Relaxed structures from a DFT study of CH3 adsorbed on Rh(111) precovered with 4.0 CH per nm²

They can include metastable forms and reference structures, such as a clean host or a free molecule. Learned potentials proposed many of the starting structures, and made any amorphous part.

A slab (C5H7Rh64), relaxed in rev-vdW-DF2 with the first 32 atoms held:
76
Lattice="10.7803 0 0 -5.3901 9.336 0 0 0 22.5" pbc="T T F"
Rh 0 1.556 6
Rh 2.695 1.556 6
Rh 5.39 1.556 6
Rh 8.085 1.556 6
Rh -1.347 3.89 6
Rh 1.347 3.89 6
Rh 4.043 3.89 6
Rh 6.738 3.89 6
Rh -2.695 6.224 6
Rh 0 6.224 6
Rh 2.695 6.224 6
Rh 5.39 6.224 6
Rh -4.043 8.558 6
Rh -1.348 8.558 6
Rh 1.348 8.558 6
Rh 4.043 8.558 6
Rh 1.347 0.778 8.2
Rh 4.043 0.778 8.2
Rh 6.738 0.778 8.2
Rh 9.433 0.778 8.2
Rh 0 3.112 8.2
Rh 2.695 3.112 8.2
Rh 5.39 3.112 8.2
Rh 8.085 3.112 8.2
Rh -1.347 5.446 8.2
Rh 1.347 5.446 8.2
Rh 4.043 5.446 8.2
Rh 6.738 5.446 8.2
Rh -2.695 7.78 8.2
Rh 0 7.78 8.2
Rh 2.695 7.78 8.2
Rh 5.39 7.78 8.2
Rh 2.687 0.005 10.349
Rh 8.086 0.005 10.349
Rh -0.004 0.033 10.393
Rh 5.386 0.021 10.372
Rh 1.348 2.327 10.379
Rh 4.038 2.33 10.362
Rh 6.746 2.332 10.363
Rh 9.436 2.325 10.38
Rh -0.003 4.683 10.37
Rh 2.689 4.667 10.354
Rh 5.386 4.688 10.374
Rh 8.085 4.666 10.353
Rh -4.041 7.002 10.363
Rh -1.35 6.996 10.36
Rh 1.353 6.998 10.362
Rh 4.042 7 10.362
Rh 5.382 1.604 12.529
Rh -0.008 6.269 12.528
Rh 5.381 6.271 12.532
Rh 2.698 1.566 12.605
Rh 8.071 1.568 12.606
Rh -1.329 3.874 12.618
Rh 1.313 3.875 12.614
Rh 4.066 3.865 12.621
Rh 6.698 3.87 12.621
Rh -2.704 6.242 12.612
Rh 2.69 6.24 12.617
Rh -4.077 8.533 12.61
Rh -1.319 8.529 12.617
Rh 1.307 8.533 12.616
Rh 4.061 8.531 12.609
Rh -0.006 1.611 12.675
C 2.693 4.663 13.784
C 8.074 4.668 13.783
C -2.692 9.322 13.775
C 2.681 9.323 13.775
C -0.01 1.694 14.769
H 8.086 0.001 14.879
H 2.684 4.665 14.889
H 8.075 4.672 14.887
H -2.71 9.334 14.879
H -0.014 0.649 15.111
H -0.908 2.218 15.12
H 0.894 2.211 15.119

A slab (C5H7Rh64), relaxed in rev-vdW-DF2 with the first 32 atoms held:
76
Lattice="10.7803 0 0 -5.3901 9.336 0 0 0 22.5" pbc="T T F"
Rh 0 1.556 6
Rh 2.695 1.556 6
Rh 5.39 1.556 6
Rh 8.085 1.556 6
Rh -1.347 3.89 6
Rh 1.347 3.89 6
Rh 4.043 3.89 6
Rh 6.738 3.89 6
Rh -2.695 6.224 6
Rh 0 6.224 6
Rh 2.695 6.224 6
Rh 5.39 6.224 6
Rh -4.043 8.558 6
Rh -1.348 8.558 6
Rh 1.348 8.558 6
Rh 4.043 8.558 6
Rh 1.347 0.778 8.2
Rh 4.043 0.778 8.2
Rh 6.738 0.778 8.2
Rh 9.433 0.778 8.2
Rh 0 3.112 8.2
Rh 2.695 3.112 8.2
Rh 5.39 3.112 8.2
Rh 8.085 3.112 8.2
Rh -1.347 5.446 8.2
Rh 1.347 5.446 8.2
Rh 4.043 5.446 8.2
Rh 6.738 5.446 8.2
Rh -2.695 7.78 8.2
Rh 0 7.78 8.2
Rh 2.695 7.78 8.2
Rh 5.39 7.78 8.2
Rh -0.002 0.002 10.35
Rh 4.045 2.328 10.344
Rh 6.736 2.335 10.349
Rh -0.003 4.669 10.35
Rh -4.038 7.007 10.343
Rh 1.338 7.003 10.349
Rh 2.7 0.004 10.383
Rh 8.076 0.009 10.363
Rh -1.347 2.335 10.374
Rh 1.347 2.322 10.367
Rh -2.685 4.672 10.371
Rh 2.69 4.676 10.37
Rh 5.382 4.663 10.371
Rh -1.357 7.007 10.378
Rh 4.049 7.002 10.377
Rh 0.001 9.33 10.388
Rh 2.724 1.601 12.536
Rh -2.761 6.244 12.534
Rh 1.358 8.508 12.537
Rh 5.339 1.547 12.606
Rh 0 1.569 12.615
Rh 8.081 1.553 12.608
Rh -1.368 3.894 12.613
Rh 1.345 3.86 12.618
Rh 3.999 3.903 12.636
Rh 6.756 3.917 12.629
Rh 5.395 6.192 12.638
Rh -0.005 6.276 12.609
Rh 2.71 6.256 12.642
Rh -4.017 8.531 12.604
Rh 3.995 8.579 12.624
Rh -1.353 8.565 12.673
C 6.716 2.328 13.781
C -0.003 4.692 13.776
C -5.381 9.323 13.778
C 4.031 5.451 13.859
C -1.375 8.584 14.764
H 6.709 2.325 14.885
H -0.003 4.695 14.881
H 5.397 9.322 14.882
H 4.032 5.453 14.961
H 3.588 0.201 15.106
H -1.988 7.742 15.115
H -0.34 8.479 15.121

A slab (C5H7Rh64), relaxed in rev-vdW-DF2 with the first 32 atoms held:
76
Lattice="10.7803 0 0 -5.3901 9.336 0 0 0 22.5" pbc="T T F"
Rh 0 1.556 6
Rh 2.695 1.556 6
Rh 5.39 1.556 6
Rh 8.085 1.556 6
Rh -1.347 3.89 6
Rh 1.347 3.89 6
Rh 4.043 3.89 6
Rh 6.738 3.89 6
Rh -2.695 6.224 6
Rh 0 6.224 6
Rh 2.695 6.224 6
Rh 5.39 6.224 6
Rh -4.043 8.558 6
Rh -1.348 8.558 6
Rh 1.348 8.558 6
Rh 4.043 8.558 6
Rh 1.347 0.778 8.2
Rh 4.043 0.778 8.2
Rh 6.738 0.778 8.2
Rh 9.433 0.778 8.2
Rh 0 3.112 8.2
Rh 2.695 3.112 8.2
Rh 5.39 3.112 8.2
Rh 8.085 3.112 8.2
Rh -1.347 5.446 8.2
Rh 1.347 5.446 8.2
Rh 4.043 5.446 8.2
Rh 6.738 5.446 8.2
Rh -2.695 7.78 8.2
Rh 0 7.78 8.2
Rh 2.695 7.78 8.2
Rh 5.39 7.78 8.2
Rh -0.002 0.011 10.366
Rh 5.385 0.013 10.366
Rh 8.078 0.004 10.354
Rh -1.336 2.328 10.37
Rh 1.331 2.329 10.362
Rh 4.058 2.325 10.366
Rh 6.724 2.332 10.366
Rh -2.698 4.691 10.385
Rh -0.012 4.675 10.352
Rh 2.691 4.685 10.362
Rh 5.388 4.674 10.351
Rh -4.022 6.99 10.392
Rh -1.369 6.993 10.385
Rh 1.358 6.995 10.37
Rh 4.032 6.998 10.366
Rh -2.702 9.334 10.352
Rh -0.011 1.562 12.509
Rh 5.381 1.562 12.512
Rh 2.684 6.231 12.509
Rh 2.686 1.605 12.613
Rh 8.074 1.598 12.62
Rh -1.381 3.87 12.61
Rh 1.375 3.874 12.614
Rh 3.996 3.873 12.613
Rh 6.751 3.873 12.605
Rh 0 6.263 12.61
Rh 5.371 6.264 12.612
Rh 1.306 8.547 12.621
Rh 4.062 8.547 12.62
Rh -4.087 8.554 12.612
Rh -1.326 8.555 12.605
Rh -2.705 6.229 12.659
C 2.686 0.023 13.776
C 8.075 0.006 13.79
C 0.004 4.666 13.777
C 5.367 4.665 13.775
C -2.707 6.231 14.756
H 2.687 0.001 14.879
H 8.071 0.008 14.893
H -0.018 4.679 14.88
H 5.386 4.676 14.879
H -2.705 5.188 15.099
H -3.611 6.75 15.1
H -1.805 6.755 15.099

A slab (C5H7Rh64), relaxed in rev-vdW-DF2 with the first 32 atoms held:
76
Lattice="10.7803 0 0 -5.3901 9.336 0 0 0 22.5" pbc="T T F"
Rh 0 1.556 6
Rh 2.695 1.556 6
Rh 5.39 1.556 6
Rh 8.085 1.556 6
Rh -1.347 3.89 6
Rh 1.347 3.89 6
Rh 4.043 3.89 6
Rh 6.738 3.89 6
Rh -2.695 6.224 6
Rh 0 6.224 6
Rh 2.695 6.224 6
Rh 5.39 6.224 6
Rh -4.043 8.558 6
Rh -1.348 8.558 6
Rh 1.348 8.558 6
Rh 4.043 8.558 6
Rh 1.347 0.778 8.2
Rh 4.043 0.778 8.2
Rh 6.738 0.778 8.2
Rh 9.433 0.778 8.2
Rh 0 3.112 8.2
Rh 2.695 3.112 8.2
Rh 5.39 3.112 8.2
Rh 8.085 3.112 8.2
Rh -1.347 5.446 8.2
Rh 1.347 5.446 8.2
Rh 4.043 5.446 8.2
Rh 6.738 5.446 8.2
Rh -2.695 7.78 8.2
Rh 0 7.78 8.2
Rh 2.695 7.78 8.2
Rh 5.39 7.78 8.2
Rh 4.041 7.009 10.342
Rh 2.704 0.01 10.357
Rh 5.39 0.005 10.35
Rh 8.088 0.004 10.369
Rh 4.037 2.333 10.356
Rh 6.73 2.335 10.384
Rh 9.424 2.333 10.367
Rh 1.344 2.352 10.365
Rh -0.01 4.658 10.373
Rh 2.7 4.664 10.37
Rh 5.388 4.66 10.356
Rh 8.077 4.659 10.372
Rh -4.039 7.01 10.392
Rh -1.343 7.005 10.37
Rh 1.343 7.014 10.366
Rh 5.388 9.331 10.372
Rh 1.334 3.929 12.528
Rh 6.692 3.907 12.518
Rh 0.025 6.209 12.514
Rh -4.017 8.591 12.543
Rh 0.013 1.541 12.618
Rh 2.626 1.554 12.622
Rh 8.074 1.555 12.608
Rh 4.025 3.908 12.618
Rh -2.724 6.234 12.597
Rh 2.648 6.212 12.617
Rh 5.404 6.204 12.612
Rh -1.384 8.529 12.614
Rh 1.347 8.57 12.617
Rh 4.036 8.565 12.617
Rh 5.372 1.563 12.709
Rh -1.38 3.952 12.737
C 9.443 2.286 13.823
C 3.925 2.393 13.835
C 4.033 6.98 13.788
C -0.019 9.238 13.835
C -1.976 5.048 14.474
H -2.513 6.068 14.494
H 9.425 2.215 14.924
H 3.86 2.397 14.936
H 4.024 6.977 14.891
H -0.055 9.183 14.935
H -1.043 5.248 15.022
H 8.138 4.391 15.052
